Relaxed surfaces of RuC (F-43m)

Miller indices refer to the conventional cell with roughly a = 4.5 Å. A slab's termination, or an adsorbate's site, needn't be the most stable one. Unless it was free, the lattice is the bulk crystal's, which may come from another functional.

A (111) slab (6 C and 6 Ru atoms), relaxed in r2SCAN with the first 4 atoms held:
12
Lattice="3.2042 0 0 -1.6021 2.7749 0 0 0 28.155" pbc="T T F"
C 0 1.85 12.442
Ru 1.602 0.925 13.096
C 1.602 0.925 15.059
Ru 0 0 15.713
C 1.602 0.925 7.327
Ru 0 0 7.858
C 0 0 9.82
Ru 0 1.85 10.476
C 0 0 17.694
Ru 0 1.85 18.227
C 0 1.85 20.447
Ru 1.602 0.925 20.489

A (110) slab (20 C and 20 Ru atoms), relaxed in r2SCAN:
40
Lattice="3.2042 0 0 0 9.0627 0 0 0 30.4408" pbc="T T F"
Ru 0 0.017 7.21
C 1.602 0.965 7.309
Ru 1.602 2.282 8.702
C 0 7.906 8.698
C 0 3.335 8.951
Ru 1.602 7.072 9.27
C 1.602 1.16 10.335
Ru 0 0.068 10.417
Ru 0 4.507 10.408
C 1.602 5.613 10.504
Ru 1.602 2.252 11.982
C 0 3.351 12.034
C 0 7.976 12.001
Ru 1.602 6.839 12.081
Ru 0 0.006 13.63
C 1.602 1.134 13.609
Ru 0 4.5 13.613
C 1.602 5.62 13.628
Ru 1.602 2.258 15.22
C 0 3.378 15.22
Ru 1.602 6.772 15.22
C 0 7.92 15.22
Ru 0 0.006 16.811
C 1.602 1.134 16.832
Ru 0 4.5 16.828
C 1.602 5.62 16.813
C 0 3.351 18.406
Ru 1.602 6.839 18.36
C 0 7.976 18.44
Ru 1.602 2.252 18.458
C 1.602 5.613 19.937
Ru 0 0.068 20.024
Ru 0 4.507 20.033
C 1.602 1.16 20.106
Ru 1.602 7.072 21.171
C 0 3.335 21.49
Ru 1.602 2.282 21.739
C 0 7.906 21.743
C 1.602 0.965 23.132
Ru 0 0.017 23.231

A (331) slab (15 C and 15 Ru atoms), relaxed in r2SCAN with the first 12 atoms held:
30
Lattice="3.2042 0 0 1.6021 6.9833 0 0 0 29.2338" pbc="T T F"
Ru 1.602 3.308 11.628
C 0 0 12.408
Ru 3.204 5.881 12.668
C 1.602 2.573 13.447
Ru 3.204 1.47 13.707
C 3.204 5.146 14.487
Ru 1.602 4.043 14.747
C 3.204 0.735 15.527
Ru 3.204 6.616 15.786
C 1.602 3.308 16.566
Ru 3.204 2.205 16.826
C 3.204 5.881 17.606
C 1.602 0.963 7.384
Ru 0 0.001 7.58
C 3.205 3.624 8.37
Ru 1.602 2.55 8.466
C 1.603 6.216 9.331
Ru 3.205 5.101 9.545
C 1.602 1.85 10.309
Ru 3.204 0.742 10.589
C 3.204 4.402 11.404
Ru 1.602 4.795 17.827
C 3.204 1.475 18.651
Ru 1.602 0.418 18.863
C 1.602 3.986 19.662
Ru 3.204 2.933 20.016
Ru 1.602 5.69 20.524
C 3.204 6.659 20.828
C 3.204 2.07 21.703
Ru 1.602 1.139 22.025

A (211) slab (15 C and 15 Ru atoms), relaxed in r2SCAN with the first 12 atoms held:
30
Lattice="3.2042 0 0 0 7.8486 0 0 0 28.2944" pbc="T T F"
C 0 3.27 11.835
Ru 0 5.232 11.835
C 1.602 0.654 12.76
Ru 1.602 2.616 12.76
Ru 0 0 13.685
C 0 5.886 13.685
C 1.602 3.27 14.61
Ru 1.602 5.232 14.61
C 0 0.654 15.535
Ru 0 2.616 15.535
Ru 1.602 0 16.46
C 1.602 5.886 16.46
C 1.602 0.225 7.325
C 0 5.804 8.168
Ru 0 7.783 8.156
Ru 1.602 5.236 9.041
C 1.602 3.314 9.142
C 0 0.691 10.017
Ru 0 2.636 9.964
C 1.602 5.883 10.911
Ru 1.602 7.841 10.902
C 0 3.242 17.395
Ru 0 5.196 17.356
Ru 1.602 2.501 18.186
C 1.602 0.543 18.351
Ru 0 7.727 19.188
C 0 5.814 19.389
Ru 1.602 4.778 19.709
C 1.602 2.984 20.397
Ru 0 2.02 20.557
